Relaxed surfaces of Au2S9Mo4 (P21)

Miller indices refer to the conventional cell with roughly a = 5.4 Å, b = 6.2 Å, c = 16.1 Å, beta = 82.7°. A slab's termination, or an adsorbate's site, needn't be the most stable one. Unless it was free, the lattice is the bulk crystal's, which may come from another functional.

A (001) slab (4 Au, 8 Mo and 18 S atoms), relaxed in r2SCAN+rVV10:
30
Lattice="5.4879 0 0 0 6.357 0 0 0 28.0706" pbc="T T F"
S 4.808 0.618 7.302
S 2.06 2.207 7.316
S 4.817 3.805 7.293
S 2.067 5.396 7.29
Mo 2.989 3.816 8.842
Mo 2.985 0.608 8.861
Mo 0.214 2.212 8.86
Mo 0.244 5.389 8.858
S 4.807 0.614 10.424
S 2.057 2.223 10.396
S 4.805 3.808 10.417
S 2.078 5.377 10.408
Au 2.446 2.531 12.63
S 1.131 6.189 13.444
Au 4.982 4.635 13.987
Au 5.106 1.456 14.083
S 3.469 3.01 14.627
Au 2.154 5.709 15.441
S 5.281 3.793 17.647
S 5.283 0.629 17.654
S 2.522 2.199 17.663
S 2.543 5.402 17.675
Mo 1.611 0.638 19.229
Mo 4.356 2.21 19.212
Mo 1.615 3.786 19.209
Mo 4.386 5.391 19.21
S 5.271 0.627 20.778
S 2.533 2.217 20.781
S 5.28 3.796 20.769
S 2.54 5.386 20.755
